Relaxed structures: I41/amd YPO4(110) on Fm-3m PbS(100)

3 cells of YPO4(110) on 5 of PbS(100), with [001] along [001]; the film is strained by +2.1% and −1.3% in the plane and −0.8% along its normal. The learned potential PET-MAD placed the film on the substrate, for up to three pairs of terminations. DFT then relaxed up to 6 Å on each side of the interface, with the rest of the substrate held and the rest of the film rigid, and the same atoms of each slab alone.

The interface (96 O, 24 P, 40 Pb, 40 S and 24 Y atoms), relaxed in r2SCAN+rVV10:
224
Lattice="4.2033 4.2033 0 -12.6099 8.4066 0 0 0 56" pbc="T T F"
S 0.006 0.008 7.042
Pb -2.097 2.104 6.995
S -4.197 4.211 7.042
S 0.006 4.211 7.042
Pb -6.301 6.307 6.995
Pb -2.097 6.307 6.995
S -8.401 8.414 7.042
S -4.197 8.414 7.042
Pb -10.504 10.511 6.995
Pb -6.301 10.511 6.995
S -2.097 2.099 9.773
Pb -4.201 4.201 9.816
Pb 0.003 4.201 9.816
S -6.3 6.302 9.773
S -2.097 6.302 9.773
Pb -8.404 8.404 9.816
Pb -4.201 8.404 9.816
S -10.503 10.505 9.773
S -6.3 10.505 9.773
Pb -8.404 12.607 9.816
S 0 0 12.925
Pb -2.102 2.102 12.925
Pb 2.102 2.102 12.925
S -4.203 4.203 12.925
S 0 4.203 12.925
Pb -6.305 6.305 12.925
Pb -2.102 6.305 12.925
S -8.407 8.407 12.925
S -4.203 8.407 12.925
Pb -6.305 10.508 12.925
Pb 0 0 15.898
S -2.102 2.102 15.898
S 2.102 2.102 15.898
Pb -4.203 4.203 15.898
Pb 0 4.203 15.898
S -6.305 6.305 15.898
S -2.102 6.305 15.898
Pb -8.407 8.407 15.898
Pb -4.203 8.407 15.898
S -6.305 10.508 15.898
S 0 0 18.87
Pb -2.102 2.102 18.87
Pb 2.102 2.102 18.87
S -4.203 4.203 18.87
S 0 4.203 18.87
Pb -6.305 6.305 18.87
Pb -2.102 6.305 18.87
S -8.407 8.407 18.87
S -4.203 8.407 18.87
Pb -6.305 10.508 18.87
Pb 0 0 21.842
S -2.102 2.102 21.842
S 2.102 2.102 21.842
Pb -4.203 4.203 21.842
Pb 0 4.203 21.842
S -6.305 6.305 21.842
S -2.102 6.305 21.842
Pb -8.407 8.407 21.842
Pb -4.203 8.407 21.842
S -6.305 10.508 21.842
Pb -2.167 2.099 24.816
Pb -10.421 10.529 24.815
S 0.058 0.059 24.902
S -0.076 4.153 24.906
Pb -6.316 6.295 24.936
Pb -2.182 6.265 24.948
S -4.208 8.424 24.906
S -8.337 8.453 24.946
S -4.299 4.166 24.95
Pb -6.244 10.557 24.982
S -2.224 1.992 27.524
S 2.121 2.192 27.541
Pb 0.057 4.144 27.628
Pb 0.121 0.199 27.653
Pb -4.274 3.943 27.844
S -2.168 6.204 27.791
Pb -4.161 8.373 27.848
Pb -8.313 8.626 27.861
S -6.326 10.684 27.886
S -6.396 6.249 28.085
O -1.564 2.958 30.336
O 0.075 6.775 30.273
O -3.066 8.421 30.317
O -11.239 9.446 30.317
O -8.667 9.81 30.283
O -5.613 8.245 30.358
P -2.857 2.74 31.114
Y -6.418 6.219 31.087
P -9.952 9.662 31.108
Y -0.809 4.872 31.241
P -4.329 8.322 31.173
Y -7.793 11.726 31.223
O -9.919 10.988 31.943
O -2.895 4.032 32
O 1.309 5.625 31.963
O -4.376 7.001 32.003
O -9.932 8.378 32.004
O -4.242 9.623 32.028
O -0.163 0.706 32.717
O -0.039 3.295 32.723
O -5.655 4.704 32.702
O -1.581 6.345 32.726
O -7.171 7.711 32.719
O -7.04 10.274 32.733
P -0.102 1.998 33.559
Y 2.001 4.101 33.564
Y -3.626 5.519 33.577
Y -9.2 6.899 33.588
P -1.52 7.638 33.566
P -7.103 8.983 33.577
O -1.378 1.931 34.417
O 1.177 2.066 34.413
O -4.451 3.489 34.43
O -2.798 7.561 34.416
O -8.377 8.931 34.436
O -5.827 9.061 34.428
O -2.083 4.736 35.132
O 0.472 4.877 35.131
O -7.689 6.136 35.139
O -5.134 6.277 35.135
O -10.738 7.677 35.135
O -9.088 11.738 35.129
Y -2.91 2.704 35.988
P -0.806 4.805 35.988
P -6.41 6.206 35.988
Y -4.311 8.309 35.988
Y -9.916 9.71 35.988
P -7.812 11.81 35.988
O -0.872 3.528 36.84
O -6.476 4.929 36.84
O -0.742 6.082 36.84
O -6.346 7.483 36.84
O -11.95 8.884 36.84
O -7.877 10.534 36.84
O 1.931 2.829 37.543
O -3.674 4.231 37.543
O 2.061 5.383 37.542
O -3.543 6.785 37.542
O -9.148 8.186 37.542
O -5.075 9.835 37.543
Y -0.105 2.004 38.394
P 1.994 4.107 38.394
P -3.61 5.508 38.394
P -9.215 6.909 38.394
Y -1.507 7.609 38.394
Y -7.111 9.01 38.394
O 0.715 4.043 39.244
O 3.271 4.171 39.247
O -4.889 5.444 39.244
O -2.334 5.572 39.247
O -7.938 6.973 39.247
O -6.29 11.049 39.244
O -1.63 2.768 39.949
O 0.018 6.843 39.948
O -5.586 8.244 39.948
O -3.031 8.372 39.949
O -11.191 9.645 39.948
O -8.635 9.773 39.949
P -2.908 2.703 40.8
Y -0.808 4.806 40.8
Y -6.413 6.207 40.8
P -4.309 8.307 40.8
P -9.913 9.709 40.8
Y -7.814 11.812 40.8
O -2.843 3.98 41.653
O 1.23 5.63 41.652
O -4.375 7.031 41.652
O -9.979 8.432 41.652
O -4.245 9.584 41.653
O -9.849 10.986 41.653
O -0.171 0.728 42.355
O -0.041 3.282 42.354
O -5.645 4.683 42.354
O -1.572 6.332 42.355
O -7.176 7.733 42.355
O -7.046 10.287 42.354
P -0.108 2.005 43.206
Y 1.996 4.106 43.206
Y -3.608 5.507 43.206
Y -9.213 6.908 43.206
P -1.509 7.61 43.206
P -7.113 9.011 43.206
O -1.382 1.933 44.064
O 1.166 2.077 44.066
O -4.438 3.478 44.066
O -2.783 7.537 44.064
O -8.388 8.938 44.064
O -5.84 9.083 44.066
O -2.084 4.727 44.755
O 0.469 4.886 44.754
O -7.688 6.128 44.755
O -5.135 6.287 44.754
O -10.74 7.688 44.754
O -9.089 11.732 44.755
Y -2.91 2.705 45.638
P -0.806 4.806 45.602
P -6.411 6.207 45.602
Y -4.311 8.309 45.638
Y -9.916 9.71 45.638
P -7.812 11.812 45.602
O -0.851 3.52 46.447
O -6.456 4.921 46.447
O -0.764 6.092 46.448
O -6.368 7.493 46.448
O -11.973 8.894 46.448
O -7.857 10.526 46.447
O 2.028 2.808 47.25
O -3.576 4.209 47.25
O 1.959 5.404 47.252
O -3.645 6.806 47.252
O -9.25 8.207 47.252
O -4.977 9.813 47.25
Y -0.107 2.005 47.928
Y -1.508 7.609 47.928
Y -7.113 9.01 47.928
P 1.994 4.106 48.152
P -3.611 5.507 48.152
P -9.215 6.908 48.152
O 0.717 3.86 48.953
O 3.27 4.353 48.954
O -4.887 5.261 48.953
O -2.334 5.754 48.954
O -7.939 7.155 48.954
O -6.288 10.866 48.953

The strained slab of I41/amd YPO4(110) alone (96 O, 24 P and 24 Y atoms), relaxed in r2SCAN+rVV10:
144
Lattice="4.2033 4.2033 0 -12.6099 8.4066 0 0 0 32" pbc="T T F"
O -1.64 2.953 6.657
O 0.012 6.668 6.657
O -5.592 8.069 6.656
O -3.041 8.558 6.657
O -11.196 9.47 6.656
O -8.646 9.959 6.657
P -2.916 2.709 7.461
P -4.317 8.313 7.461
P -9.921 9.714 7.461
Y -0.814 4.811 7.654
Y -6.418 6.212 7.654
Y -7.82 11.816 7.654
O -2.948 4.01 8.356
O 1.32 5.611 8.355
O -4.284 7.012 8.356
O -9.889 8.413 8.356
O -4.349 9.614 8.355
O -9.954 11.015 8.355
O -0.16 0.723 9.146
O -0.067 3.295 9.146
O -5.671 4.696 9.146
O -1.561 6.327 9.146
O -7.166 7.728 9.146
O -7.072 10.3 9.146
P -0.114 2.009 9.994
Y 1.988 4.11 9.965
Y -3.616 5.511 9.965
Y -9.22 6.912 9.965
P -1.515 7.613 9.994
P -7.119 9.014 9.994
O -1.391 1.93 10.843
O 1.163 2.087 10.843
O -4.441 3.488 10.843
O -2.792 7.535 10.843
O -8.396 8.936 10.843
O -5.842 9.092 10.843
O -2.089 4.737 11.533
O 0.463 4.883 11.533
O -7.694 6.138 11.533
O -5.141 6.284 11.533
O -10.745 7.685 11.533
O -9.095 11.743 11.533
Y -2.917 2.709 12.392
P -0.813 4.81 12.392
P -6.417 6.211 12.392
Y -4.318 8.314 12.392
Y -9.923 9.715 12.392
P -7.819 11.815 12.392
O -0.879 3.533 13.244
O -6.483 4.934 13.244
O -0.749 6.087 13.244
O -6.353 7.488 13.244
O -11.958 8.889 13.244
O -7.884 10.539 13.244
O 1.924 2.834 13.946
O -3.681 4.236 13.946
O 2.054 5.388 13.945
O -3.551 6.79 13.945
O -9.155 8.191 13.945
O -5.082 9.84 13.946
Y -0.112 2.009 14.797
P 1.987 4.112 14.798
P -3.617 5.513 14.798
P -9.222 6.914 14.798
Y -1.514 7.614 14.797
Y -7.118 9.015 14.797
O 0.708 4.048 15.647
O -4.896 5.449 15.647
O -6.297 11.054 15.647
O 3.264 4.176 15.651
O -2.341 5.577 15.651
O -7.945 6.978 15.651
O -1.637 2.773 16.353
O 0.011 6.848 16.352
O -5.593 8.249 16.352
O -3.038 8.377 16.353
O -11.198 9.65 16.352
O -8.642 9.778 16.353
P -2.915 2.708 17.204
Y -0.815 4.811 17.204
Y -6.42 6.212 17.204
P -4.316 8.312 17.204
P -9.92 9.714 17.204
Y -7.821 11.817 17.204
O -2.85 3.985 18.056
O 1.223 5.635 18.056
O -4.382 7.036 18.056
O -9.986 8.437 18.056
O -4.252 9.589 18.056
O -9.856 10.99 18.056
O -0.178 0.733 18.758
O -0.048 3.287 18.757
O -5.652 4.688 18.757
O -1.579 6.337 18.758
O -7.183 7.738 18.758
O -7.053 10.292 18.757
P -0.115 2.01 19.61
Y 1.989 4.111 19.61
Y -3.615 5.512 19.61
Y -9.22 6.913 19.61
P -1.516 7.615 19.61
P -7.12 9.016 19.61
O -1.389 1.938 20.467
O 1.159 2.082 20.47
O -4.445 3.483 20.47
O -2.79 7.542 20.467
O -8.395 8.943 20.467
O -5.847 9.088 20.47
O -2.091 4.732 21.159
O 0.462 4.891 21.158
O -7.695 6.133 21.159
O -5.142 6.292 21.158
O -10.747 7.693 21.158
O -9.096 11.737 21.159
Y -2.917 2.71 22.041
P -0.813 4.811 22.006
P -6.418 6.212 22.006
Y -4.319 8.314 22.041
Y -9.923 9.715 22.041
P -7.819 11.817 22.006
O -0.858 3.525 22.851
O -6.463 4.926 22.851
O -0.771 6.097 22.851
O -6.375 7.498 22.851
O -11.98 8.899 22.851
O -7.864 10.531 22.851
O 2.021 2.813 23.654
O -3.583 4.214 23.654
O 1.952 5.409 23.656
O -3.652 6.811 23.656
O -9.257 8.212 23.656
O -4.984 9.818 23.654
Y -0.114 2.01 24.332
Y -1.515 7.614 24.332
Y -7.12 9.015 24.332
P 1.987 4.111 24.555
P -3.618 5.512 24.555
P -9.222 6.913 24.555
O 0.71 3.865 25.357
O 3.263 4.358 25.357
O -4.894 5.266 25.357
O -2.341 5.759 25.357
O -7.946 7.16 25.357
O -6.295 10.871 25.357
